Relaxed structures: TlW on amorphous HfSiO4

The learned potential PET-MAD made the oxide and the electrode by melting and quenching. DFT then relaxed the atoms toward forces of 0.1 eV/Å.

A periodic stack of oxide and electrode (Hf19O76Si19Tl28W27), relaxed in r2SCAN:
169
Lattice="10.5 0 0 0 10.5 0 0 0 27.8337" pbc="T T T"
Si 10.035 1.596 0.288
O 1.956 9.105 0.28
O 7.02 7.33 0.414
Hf 9.011 8.427 0.483
O 4.931 9.054 0.929
O 9.595 6.743 1.173
O 5.592 4.861 1.319
O 3.614 6.596 1.308
Hf 5.564 0.729 1.423
Si 6.271 8.317 1.471
O 7.28 9.628 1.489
O 3.391 0.793 1.623
O 2.999 3.961 1.568
O 10.091 1.456 1.876
Si 4.028 5.164 1.883
O 9.986 9.443 1.896
Hf 1.449 10.286 1.866
O 8.425 4.537 1.966
O 7.307 1.575 2.421
Si 9.403 5.746 2.434
O 5.095 2.421 2.511
Hf 6.794 3.634 2.591
Hf 3.16 2.4 2.811
O 6.256 7.61 2.91
Hf 8.693 0.254 3.046
O 2.167 8.891 3.004
O 0.26 5.306 3.157
O 1.577 1.055 3.529
O 4.077 5.154 3.515
O 8.692 6.646 3.64
Si 7.468 7.663 4.046
O 7.974 9.172 4.107
O 6.686 4.465 4.309
Si 2.287 8.469 4.562
O 9.137 1.123 4.708
O 3.509 1.939 4.761
O 3.529 7.433 4.804
Si 2.277 0.936 5.05
Si 3.642 5.814 4.954
O 0.933 7.725 5.027
Hf 0.395 5.825 5.1
O 9.651 3.883 5.425
O 2.225 5.193 5.408
O 6.83 6.98 5.357
O 2.585 9.871 5.366
Si 6.426 5.418 5.611
O 4.847 5.413 5.97
O 1.268 1.533 6.159
Hf 9.885 1.968 6.272
Si 8.978 4.553 6.821
O 7.366 4.832 6.781
O 9.835 5.911 6.84
O 9.207 3.25 7.755
Tl 5.451 9.359 8.175
Tl 9.349 10.063 8.238
Tl 3.141 1.504 8.638
Tl 6.763 2.19 8.599
Tl 2.387 8.408 9.066
Tl 8.234 7.083 9.667
Tl 0.102 1.62 10.279
Tl 5.216 4.662 10.256
Tl 1.533 5.608 10.252
Tl 7.457 10.184 10.642
Tl 8.851 4.329 10.795
Tl 5.377 7.629 11.002
Tl 10.465 8.964 10.97
Tl 3.969 10.23 11.236
Tl 2.913 2.765 11.409
Tl 6.683 2.423 11.851
W 2.106 7.913 12.594
W 0.27 3.199 12.75
W 10.087 6.318 12.799
W 6.984 5.947 12.886
W 8.299 8.298 12.871
W 1.607 0.432 12.985
W 2.147 5.065 13.048
W 9.137 1.013 13.073
W 6.434 10.184 13.373
W 4.796 3.933 13.495
W 4.274 6.538 13.537
W 4.439 1.284 13.734
W 8.416 4.019 13.901
W 3.835 9.129 14.11
W 0.052 9.264 14.151
W 2.329 2.742 14.485
W 6.485 7.859 14.728
W 7.138 1.889 14.778
W 1.591 7.298 14.949
W 9.177 6.559 15.029
W 0.421 4.571 15.145
W 10.114 1.816 15.176
W 2.13 0.109 15.342
W 6.222 5.297 15.476
W 3.211 5.11 15.645
W 4.905 3.035 15.835
Tl 8.264 9.842 15.773
W 4.37 7.352 16.12
Tl 5.114 10.36 16.491
Tl 8.341 3.81 16.852
Tl 1.869 2.714 17.358
Tl 0.15 10.237 17.582
Tl 0.34 5.999 17.67
Tl 7.445 7.091 17.748
Tl 2.435 8.255 18.143
Tl 7.694 1.043 18.399
Tl 3.806 5.246 18.511
Tl 4.575 2.117 19.005
Tl 10.136 3.305 19.545
O 6.064 6.136 20.227
O 6.958 8.93 20.68
Si 6.683 7.364 21.033
O 4.4 10.392 20.989
O 2.62 6.085 21.595
O 5.314 3.742 21.671
Hf 4.567 5.665 21.669
O 8.003 6.84 21.851
O 1.857 9.998 21.907
Si 3.262 0.253 22.037
O 8.029 3.186 22.054
O 5.399 7.587 22.089
O 0.058 6.574 22.183
O 9.572 9.038 22.247
Hf 5.945 9.754 22.167
O 6.534 1.204 22.367
O 3.013 1.812 22.394
Si 6.433 2.876 22.372
O 1.067 4.111 22.436
Si 1.379 5.695 22.515
Si 9.289 7.476 22.532
O 10.434 1.491 23.034
Hf 0.439 9.999 23.237
O 4.048 10.07 23.418
Hf 8.632 2.204 23.632
Hf 1.665 2.633 23.57
O 4.375 5.516 23.663
O 6.927 8.991 23.841
O 6.561 3.125 24.012
O 1.632 6.001 24.119
O 9.091 7.471 24.222
O 1.088 8.668 24.597
O 2.031 0.669 24.711
Si 3.612 0.143 24.893
O 9.52 3.399 24.881
Si 7.635 8.031 24.893
O 2.482 3.604 25.028
O 9.954 0.081 25.203
O 7.643 1.205 25.27
O 4.576 1.332 25.276
Hf 3.426 5.337 25.292
Hf 0.453 6.888 25.532
O 7.096 6.693 25.555
Hf 5.966 2.565 25.875
Si 8.558 0.108 26.008
O 3.37 9.527 26.051
O 7.938 9.091 26.188
Si 9.181 4.03 26.35
O 4.971 4.25 26.296
Hf 1.263 9.877 26.325
O 9.81 5.496 26.368
O 2.152 6.694 26.535
O 4.68 6.743 26.523
O 7.556 4.038 26.632
O 10.354 8.405 26.852
Hf 6.284 5.696 27.055
O 9.819 3.037 27.471
O 8.889 0.513 27.551
O 0.939 0.911 27.648
O 5.982 1.577 27.657
Hf 3.468 7.86 27.67

A periodic stack of oxide and electrode (Hf19O76Si19Tl28W27), relaxed in r2SCAN:
169
Lattice="10.5 0 0 0 10.5 0 0 0 27.7894" pbc="T T T"
O 0.702 4.077 0.159
O 1.924 9.698 0.306
O 8.153 0.464 0.413
O 4.391 0.189 0.456
O 3.175 4.605 0.456
O 0.822 6.918 0.48
Hf 4.839 8.693 0.677
O 2.458 1.998 0.769
Si 2.019 3.589 0.933
O 6.67 8.212 0.891
Hf 0.426 8.79 1.17
O 9.302 2.586 1.457
Hf 7.759 6.71 1.523
Si 9.001 1.03 1.669
O 4.936 3.145 1.864
O 8.736 4.907 1.935
O 10.32 0.17 2.026
Hf 4.056 1.455 2.032
O 6.09 5.663 2.004
O 9.226 7.991 2.4
O 1.951 3.672 2.536
O 4.124 8.287 2.457
Si 5.582 4.346 2.783
O 8.108 1.136 3.082
O 1.711 9.114 3.083
O 5.498 0.516 3.152
Hf 8.755 3.518 3.43
O 6.819 3.599 3.496
Si 3.087 8.401 3.643
O 3 1.181 3.741
O 7.356 9.178 3.784
Si 6.949 0.24 3.854
Si 1.154 3.611 3.914
O 4.457 4.725 3.907
O 0.053 4.793 3.94
Si 8.84 8.493 3.929
O 0.226 2.244 4.007
Hf 0.884 0.256 4.069
O 2.668 7.056 4.427
O 9.811 9.63 4.498
O 8.752 7.116 4.752
O 3.756 9.342 4.836
O 2.216 3.725 5.097
Hf 4.581 1.006 5.236
O 6.575 0.723 5.344
Si 3.764 4.211 5.272
O 8.657 4.053 5.363
Hf 9.699 5.67 5.701
O 4.529 2.887 5.796
O 1.548 10.219 5.862
Si 2.52 6.662 6.02
O 3.631 5.49 6.285
O 1.02 6.193 6.275
Si 2.93 9.514 6.31
O 3.913 0.14 6.912
O 2.847 8.013 6.9
Tl 6.632 4.802 7.169
Tl 8.451 0.069 7.84
Tl 8.533 7.346 8.031
Tl 10.225 3.895 8.453
Tl 1.977 1.734 8.89
Tl 2.912 5.731 9.924
Tl 6.128 6.778 9.939
Tl 5.921 0.102 10.118
Tl 7.466 3.993 10.085
Tl 1.567 9.364 10.116
Tl 10.332 6.198 10.369
Tl 9.317 1.541 10.572
Tl 8.864 8.745 10.636
Tl 4.234 3.062 10.755
W 4.123 7.724 11.895
W 6.715 2.461 12.399
W 1.496 7.67 12.541
W 6.681 7.933 12.588
W 5.415 5.2 12.658
W 8.037 5.354 12.719
Tl 1.719 2.379 12.833
W 8.015 10.365 12.764
W 0.169 4.942 12.879
W 0.144 10.341 12.907
W 2.767 9.953 12.985
W 5.416 10.298 12.997
W 2.84 5.324 13.096
W 9.463 7.652 13.444
W 9.226 2.392 13.601
W 4.663 2.242 13.785
W 4.247 7.687 14.321
W 6.87 3.722 14.69
W 6.878 0.973 14.939
W 7.017 6.35 14.867
W 1.306 6.54 14.963
W 9.459 5.043 15.146
W 4.453 5.066 15.058
W 6.897 8.871 15.053
W 1.548 9.119 15.063
W 9.465 10.158 15.156
Tl 4.182 10.347 15.744
Tl 1.94 3.867 15.861
W 9.414 7.605 15.912
W 8.765 2.421 16.024
Tl 1.126 1.219 16.237
Tl 5.156 2.804 17.007
Tl 5.622 6.968 17.297
Tl 2.881 7.584 17.263
Tl 7.75 4.708 17.586
Tl 7.826 10.448 17.631
Tl 0.301 5.668 17.935
Tl 0.375 9.143 18.121
Tl 3.382 4.78 18.901
Tl 8.065 7.711 19.101
Tl 6.513 1.813 19.75
O 10.007 0.82 20.876
O 0.244 8.652 21.093
O 9.38 3.474 21.249
O 4.008 2.685 21.545
O 6.887 4.496 21.643
O 9.074 6.119 21.566
Si 10.147 2.168 21.827
Si 10.146 9.982 21.769
O 1.282 2.398 21.896
Si 8.464 4.659 21.951
O 8.716 9.264 22.277
Si 2.794 2.061 22.413
Hf 5.168 4.02 22.531
Hf 10.221 7.371 22.572
O 2.985 0.477 22.701
O 3.949 5.498 22.845
O 1.738 7.865 23.048
O 9.383 1.662 23.176
O 0.466 10.215 23.201
O 0.591 5.633 23.477
O 8.704 4.545 23.569
O 3.074 2.872 23.828
Hf 2.399 9.587 23.946
Hf 2.554 6.29 23.98
Hf 7.824 9.156 24.009
O 6.207 10.339 24.017
O 6.58 7.621 24.13
O 5.903 3.64 24.284
Si 10.123 4.582 24.341
O 0.403 3.208 24.36
O 9.385 7.771 24.448
O 3.865 7.886 24.504
Hf 10.421 1.306 24.864
Si 5.345 7.546 25.166
O 3.924 0.121 25.401
Si 2.767 3.184 25.39
O 8.671 10.415 25.434
O 2.592 4.814 25.504
O 1.361 10.307 25.482
Si 5.533 10.437 25.461
O 1.433 7.079 25.687
O 9.853 5.101 25.854
O 5.337 6.086 25.863
O 1.68 2.152 26.029
Hf 5.656 4.119 26.131
O 5.652 8.896 26.169
O 6.452 0.979 26.339
O 4.093 2.838 26.282
Hf 10.008 7.215 26.346
O 9.173 2.096 26.399
Si 8.069 0.896 26.631
Hf 2.66 0.596 26.99
O 7.239 3.784 27.176
Hf 2.35 6.138 27.293
O 9.776 8.844 27.394
O 3.733 7.434 27.509
O 8.591 6.258 27.582
Hf 9.13 4.164 27.762

A periodic stack of oxide and electrode (Hf19O76Si19Tl28W27), relaxed in r2SCAN:
169
Lattice="10.5 0 0 0 10.5 0 0 0 27.3219" pbc="T T T"
O 5.327 9.336 0.047
Hf 0.83 1.817 0.335
O 2.861 5.156 0.415
O 9.42 1.583 0.479
Hf 10.142 6.326 0.863
Si 1.901 8.952 0.903
O 7.796 9.58 0.93
O 4.955 6.971 1.232
O 1.031 7.636 1.191
Si 4.816 8.577 1.396
O 8.546 7.037 1.53
O 0.989 10.247 1.473
O 3.28 8.928 1.743
O 7.231 2.506 1.915
O 1.842 2.342 1.988
O 4.422 3.35 2.049
O 10.434 4.763 2.045
Hf 3.941 5.509 1.965
Si 5.984 3.259 2.624
O 5.759 9.023 2.629
Hf 7.88 8.529 2.692
Si 3.21 2.344 2.769
O 4.018 0.978 2.917
O 6.122 4.883 2.872
Si 0.308 10.195 3.051
O 9.739 9.013 3.173
O 10.041 1.082 3.348
O 2.804 6.181 3.382
Si 10.147 4.785 3.625
Hf 8.244 1.716 3.854
O 8.54 4.557 3.873
O 7.373 10.466 3.882
O 6.049 2.456 4.029
O 7.336 7.005 4.017
O 1.561 9.958 4.034
Hf 5.278 0.033 4.1
O 3.017 3.162 4.154
Si 7.145 5.436 4.153
O 0.239 6.188 4.211
O 0.38 3.583 4.437
Si 1.809 6.354 4.672
O 4.049 9.143 4.679
Si 1.822 3.556 5.217
Si 2.526 9.273 5.17
O 1.946 7.764 5.427
O 6.488 4.763 5.463
O 8.01 2.111 5.727
O 2.114 5.099 5.666
O 5.072 1.003 5.879
Hf 6.162 2.883 6.143
O 1.877 2.487 6.382
O 2.479 10.206 6.472
Tl 9.889 9.5 6.718
Hf 3.41 1.416 7.107
O 4.588 3.046 7.308
Tl 9.595 1.61 8.373
Tl 9.688 6.83 8.353
Tl 1.091 9.585 9.424
Tl 5.441 7.612 9.549
Tl 6.687 2.332 9.565
Tl 10.267 4.2 9.623
Tl 2.049 6.647 9.629
Tl 4.51 10.454 9.56
Tl 2.093 2.252 9.692
Tl 4.253 4.58 9.686
Tl 7.337 5.302 9.735
Tl 7.657 9.72 11.409
Tl 9.7 7.672 11.651
W 0.08 0.38 11.868
W 2.334 8.597 11.931
W 2.723 0.628 12.011
W 4.88 8.9 12.114
W 5.471 1.156 12.177
W 0.503 2.886 12.178
W 3.253 3.306 12.224
W 5.888 3.928 12.234
W 8.255 1.995 12.255
W 0.983 5.546 12.295
W 3.737 6.174 12.335
W 8.802 4.706 12.374
W 6.335 6.511 12.365
W 9.552 0.787 14.142
W 6.59 0.239 14.227
W 1.55 1.649 14.235
W 0.741 9.14 14.185
W 3.68 9.975 14.214
W 4.159 2.289 14.348
W 7.064 2.816 14.313
W 2.795 7.41 14.32
W 4.812 4.922 14.439
W 10.452 6.335 14.431
W 9.716 3.683 14.502
W 2.003 4.599 14.453
W 5.53 7.571 14.465
Tl 8.402 8.538 14.592
Tl 7.594 5.611 15.182
W 1.969 10.36 16.018
Tl 8.391 1.658 16.679
Tl 5.086 0.701 16.751
Tl 1.877 2.684 16.925
Tl 5.689 3.639 16.969
Tl 3.189 5.607 16.999
Tl 0.599 8.008 16.998
Tl 4.064 8.461 17.035
Tl 10.244 5.118 17.225
Tl 7.471 9.136 17.561
Tl 5.964 6.337 18.587
Tl 10.13 2.659 19.221
Tl 6.699 1.841 19.618
O 1.085 4.773 20.512
O 0.405 7.763 20.535
Si 0.444 6.193 20.977
O 9.372 5.837 21.114
O 8.567 9.058 21.147
O 5.899 9.24 21.102
O 3.205 10.277 21.146
O 0.547 10.142 21.498
O 1.687 2.049 21.621
Si 10.14 8.797 21.574
Si 4.365 9.273 21.748
O 3.888 7.742 21.808
Si 1.901 0.465 21.87
Si 7.202 8.586 21.896
O 6.587 4.151 22.071
O 7.125 6.992 22.275
O 9.287 3.196 22.422
Hf 1.283 3.898 22.386
O 1.345 6.253 22.408
O 3.233 4.507 22.509
Hf 8.233 5.083 22.498
O 7.708 1.056 23.011
O 9.988 8.141 23.062
O 5.255 1.918 23.229
Hf 4.976 3.81 23.175
O 4.552 9.867 23.25
Hf 3.39 6.598 23.356
Si 8.875 2.019 23.466
O 6.997 9.059 23.468
O 2.112 0.361 23.554
O 10.184 1.122 23.749
O 10.246 5.015 23.749
O 5.155 5.714 23.908
O 2.074 8.166 24.015
Hf 6.15 0.408 24.059
O 1.583 2.91 24.272
Hf 0.482 6.92 24.267
Si 1.109 1.358 24.438
Hf 6.495 7.218 24.409
O 7.846 5.63 24.482
O 2.177 5.746 24.843
O 4.529 7.88 24.801
O 8.47 2.703 24.953
Hf 3.273 9.435 24.997
O 4.222 3.472 25.191
O 4.391 0.688 25.451
Hf 9.268 4.534 25.586
O 1.11 0.819 25.929
O 7.118 0.299 25.976
O 7.191 8.114 26.024
Hf 2.398 4.202 26.066
O 10.136 6.365 26.122
Si 4.356 2.141 26.193
O 0.506 3.668 26.63
O 2.314 9.085 26.689
Si 6.929 9.437 26.919
O 2.944 2.356 26.961
O 5.689 2.356 27.037
Hf 7.708 2.238 27.126
O 8.17 4.171 27.136

A periodic stack of oxide and electrode (Hf19O76Si19Tl28W27), relaxed in r2SCAN:
169
Lattice="10.5 0 0 0 10.5 0 0 0 27.324" pbc="T T T"
O 8.632 1.195 0.018
Si 10.135 0.754 0.355
O 9.204 5.842 0.4
O 1.369 4.069 0.465
O 10.139 9.625 0.585
O 2.806 9.204 0.664
Hf 4.28 0.5 0.758
O 5.981 1.534 0.798
Si 7.531 1.839 1.035
O 7.863 3.396 1.113
Hf 0.486 5.707 1.174
O 6.314 6.423 1.306
O 3.586 4.452 1.566
O 0.175 1.449 1.728
O 8.782 7.945 1.785
Hf 2.092 2.641 1.898
Hf 7.912 5.151 2.013
O 0.969 7.772 1.968
Si 10.112 8.773 1.998
Si 2.547 8.416 2.069
O 5.45 9.795 2.086
O 3.026 1.012 2.186
O 3.696 7.327 2.168
O 7.85 0.908 2.456
O 9.788 5.077 2.769
Si 6.465 0.119 3.075
Si 3.429 4.816 3.165
Hf 5.416 7.395 3.245
O 1.828 5.303 3.301
O 10.224 9.679 3.3
O 2.49 9.303 3.403
O 7.15 4.071 3.519
O 0.865 2.752 3.603
O 3.299 3.242 3.679
O 7.401 6.66 3.681
Hf 9.946 1.212 3.797
O 4.632 5.638 3.827
O 7.011 9.327 3.937
O 5.853 1.225 4.04
Hf 0.24 4.521 4.543
O 9.177 2.913 4.713
O 4.551 8.377 4.712
O 9.989 7.239 4.789
Si 7.776 3.767 4.938
Si 8.419 6.79 4.942
Si 3.259 9.335 4.869
O 0.828 0.674 5.147
Hf 2.408 2.18 5.24
O 3.614 0.356 5.31
O 8.611 5.199 5.447
O 8.916 10.307 5.382
Hf 0.227 9.107 5.47
Si 7.504 9.488 5.515
O 1.357 3.765 5.93
O 7.757 7.909 5.944
O 2.104 8.73 5.85
Hf 5.492 1.539 5.989
O 6.803 3.08 5.978
O 3.895 2.633 6.401
O 6.428 10.246 6.401
Tl 3.467 5.603 7.017
Tl 9.893 8.238 8.321
Tl 9.346 4.371 8.585
Tl 4.768 9.136 8.594
Tl 6.49 1.943 8.899
Tl 6.559 6.859 9.358
Tl 1.458 6.015 9.634
Tl 4.503 4.374 9.655
Tl 3.501 1.081 10.146
Tl 8.013 9.811 10.276
Tl 0.787 2.169 10.383
W 7.594 4.606 10.914
W 9.212 6.983 10.876
Tl 1.359 9.493 11.305
W 7.972 2.034 11.425
W 5.453 2.506 11.916
W 10.035 4.149 11.981
Tl 3.719 7.528 12.004
W 5.426 10.252 11.979
Tl 2.582 4.337 12.249
W 5.635 5.219 12.324
W 6.742 7.91 12.335
W 0.548 6.569 12.565
W 9.528 8.76 12.798
W 8.408 5.929 13.198
W 7.6 0.143 13.296
W 10.051 1.527 13.313
Tl 2.72 1.396 13.377
W 7.473 3.32 13.581
W 4.958 9.301 14.236
W 5.617 1.34 14.437
W 4.587 3.879 14.401
W 10.211 4.114 14.512
W 5.94 6.053 14.752
W 7.472 8.136 14.755
Tl 1.979 9.179 14.924
Tl 2.803 6.324 14.971
W 10.195 7.035 14.993
W 9.554 9.737 15.248
W 0.535 1.354 15.581
W 8.53 1.921 15.653
W 8.182 5.189 15.787
W 6.332 3.287 16.086
Tl 2.273 3.566 16.089
W 6.956 10.36 16.194
Tl 3.681 0.792 16.784
Tl 5.117 8.117 16.944
Tl 8.246 7.638 17.499
Tl 0.844 6.08 17.651
Tl 9.866 3.46 17.783
Tl 4.895 5.157 17.944
Tl 9.399 0.207 18.082
Tl 1.535 9.181 18.263
Tl 6.622 1.773 18.504
O 9.692 7.065 20.319
O 7.559 8.688 20.944
Tl 9.036 1.508 20.963
O 6.041 0.287 21.269
Si 9.001 8.163 21.34
O 3.974 1.974 21.454
Si 10.314 6.202 21.603
O 10.103 4.641 21.731
O 10.003 9.307 21.845
O 1.011 2.026 21.9
Si 6.428 9.35 21.916
O 5.211 8.274 22.006
O 2.481 9.781 21.988
O 1.159 6.92 22.073
Si 5.313 1.449 22.172
O 6.34 2.61 22.641
O 9.086 6.978 22.58
Hf 2.621 1.146 22.652
O 2.335 4.272 22.806
Hf 1.148 8.789 22.885
Hf 0.522 3.485 23.107
O 4.067 6.174 23.215
Si 5.181 7.339 23.34
O 7.007 9.603 23.405
O 4.659 0.716 23.512
O 6.605 6.662 23.573
Si 3.379 4.862 23.82
O 1.017 10.392 24.165
O 10.011 2.212 24.345
O 2.016 2.194 24.426
Hf 8.351 6.243 24.441
Hf 6.37 3.231 24.512
O 0.04 5.529 24.517
O 4.405 3.87 24.594
O 7.947 4.343 24.588
O 4.71 8.334 24.571
O 1.843 7.747 24.684
Si 0.717 1.308 24.906
Hf 5.993 10.21 25.031
O 2.516 5.263 25.227
Si 1.191 6.333 25.297
O 6.571 1.552 25.39
O 9.308 7.71 25.488
Hf 3.319 8.341 26.105
O 7.032 6.557 26.198
O 4.236 10.145 26.21
O 0.671 1.075 26.508
O 7.008 9.321 26.514
O 5.461 4.52 26.847
O 4.359 6.837 26.819
Hf 3.46 4.113 26.858
O 1.31 6.716 26.872
Si 5.772 6.082 27.108
Hf 8.268 7.955 27.079
O 3.34 2.259 27.312

A periodic stack of oxide and electrode (Hf19O76Si19Tl28W27), relaxed in r2SCAN:
169
Lattice="10.5 0 0 0 10.5 0 0 0 28.4818" pbc="T T T"
O 0.953 9.454 0.04
O 2.991 0.657 0.075
Hf 7.675 5.963 0.112
O 9.437 2.791 0.291
O 3.834 8.227 0.32
O 6.362 4.599 0.621
Si 5.095 3.692 0.998
O 3.677 4.576 1.079
O 8.752 10.267 1.089
Hf 0.244 6.575 1.366
O 2.322 6.528 1.568
Si 1.063 9.662 1.636
O 6.936 7.237 1.699
Hf 9.275 1.626 1.782
O 9.037 5.626 1.881
Si 3.95 8.754 1.901
Hf 7.129 9.22 1.949
O 1.038 4.439 2.124
O 5.252 9.711 2.1
O 0.54 0.598 2.242
Si 2.55 5.041 2.216
O 0.069 8.479 2.217
O 2.555 9.49 2.22
O 5.346 3.126 2.483
O 7.475 1.574 2.658
O 4.171 7.563 2.958
Si 6.655 2.778 3.408
O 9.987 2.533 3.488
O 7.606 4.125 3.531
Hf 7.351 6.228 3.519
O 0.554 6.449 3.5
O 8.11 8.418 3.602
Hf 10.064 4.618 3.708
O 3.173 4.897 3.703
O 2.818 1.628 4.223
Hf 0.931 1.267 4.252
Hf 9.978 7.98 4.283
O 0.914 9.652 4.46
O 8.953 6.127 4.683
O 6.03 2.275 4.803
O 5.927 6.321 4.799
Hf 4.169 7.158 4.856
O 0.981 4.126 5.05
Si 2.48 4.716 5.246
Hf 4.208 2.009 5.525
O 4.263 8.88 5.678
O 2.67 6.218 5.79
O 0.4 0.845 6.132
O 3.42 3.704 6.076
Si 0.728 9.742 6.145
O 10.096 8.584 6.214
O 4.048 0.661 6.892
O 2.048 9.41 6.982
Si 3.697 9.563 7.075
O 4.277 8.857 8.352
Tl 9.506 6.254 8.485
Tl 6.728 8.561 8.753
Tl 10.091 3.156 9.077
Tl 2.124 1.469 9.545
Tl 3.081 6.912 9.684
Tl 8.01 0.751 9.791
Tl 10.495 8.864 10.057
Tl 5.035 1.002 10.819
Tl 5.396 5.12 11.347
Tl 8.16 6.708 11.331
Tl 0.523 5.475 11.451
Tl 2.594 9.55 11.473
Tl 7.971 3.315 11.579
Tl 5.601 8.408 11.744
Tl 2.892 3.598 11.803
Tl 0.229 1.999 12.108
Tl 8.797 9.678 12.51
W 3.325 1.146 13.514
Tl 6.43 1.062 13.587
W 7.254 5.061 13.756
W 2.056 7.911 13.774
W 9.854 6.839 13.938
W 4.545 6.354 14.01
W 0.926 10.265 13.956
W 1.986 5.344 14.07
W 4.7 3.619 14.222
W 9.739 4.155 14.178
W 7.163 7.63 14.192
W 4.267 9.123 14.198
W 9.246 1.498 14.669
W 1.608 2.607 14.819
W 8.841 9.254 15.43
W 7.237 3.313 15.476
W 4.255 1.595 15.793
W 8.682 6.241 16.019
W 0.556 8.092 15.976
W 2.469 10.086 15.983
W 5.843 5.615 16.143
W 3.363 4.558 16.166
W 3.197 7.281 16.239
W 5.702 8.248 16.17
W 0.647 5.372 16.381
W 0.074 0.462 16.573
Tl 6.963 0.53 16.685
W 9.949 3.202 16.805
W 2.018 2.428 17.2
Tl 7.837 4.459 18.344
Tl 4.869 3.312 18.372
Tl 9.001 8.803 18.381
Tl 4.079 10.301 18.569
Tl 6.363 7.159 18.772
Tl 1.64 8.158 18.871
Tl 2.063 4.857 19.038
Tl 10.092 1.827 19.285
Tl 6.932 1.458 19.81
O 4.865 5.878 21.184
O 9.347 9.493 21.515
O 7.485 7.433 21.73
Hf 3.298 4.92 21.877
O 1.478 1.119 22.018
Hf 10.062 0.718 22.16
O 10.043 7.019 22.209
Si 8.868 8.127 22.215
O 3.36 3.005 22.259
O 7.268 4.366 22.425
O 8.789 2.166 22.547
Hf 6.288 6.044 22.536
O 1.705 5.712 22.625
Si 2.684 1.684 22.916
O 9.872 4.492 23.036
Si 8.516 3.629 23.126
Si 0.203 5.882 23.139
O 3.796 0.534 23.21
O 4.495 5.539 23.686
O 8.634 8.534 23.789
O 6.025 9.137 23.875
O 10.242 0.21 24.08
O 2.099 2.04 24.4
O 6.829 6.702 24.421
Si 7.222 8.245 24.469
O 6.334 1.452 24.598
Hf 4.973 0.085 24.658
O 8.06 3.48 24.736
O 0.177 6.28 24.722
O 2.677 4.43 25.032
Si 4.228 4.916 25.166
Si 6.665 2.811 25.384
O 5.352 3.75 25.369
Si 1.886 3.125 25.553
Si 0.087 10.309 25.559
O 0.327 3.338 25.827
O 1.656 10.329 25.901
O 7.414 8.799 26.064
O 10.107 8.78 26.094
O 4.151 0.851 26.381
O 4.778 8.964 26.421
Hf 0.103 6.833 26.541
O 4.168 5.739 26.567
O 9.63 0.62 26.678
O 2.062 7.676 26.765
O 7.265 2.568 26.857
Hf 9.161 3.215 26.86
O 2.556 2.814 27.017
Si 6.145 8.46 27.112
O 8.944 5.207 27.167
Hf 2.831 9.62 27.277
O 6.351 6.935 27.522
Si 3.643 1.785 27.61
Hf 8.921 9.484 27.672
O 1.051 5.803 28.042
Hf 3.029 6.448 27.983
O 9.353 7.515 28.3
O 6.86 9.338 28.319
O 4.823 2.567 28.379
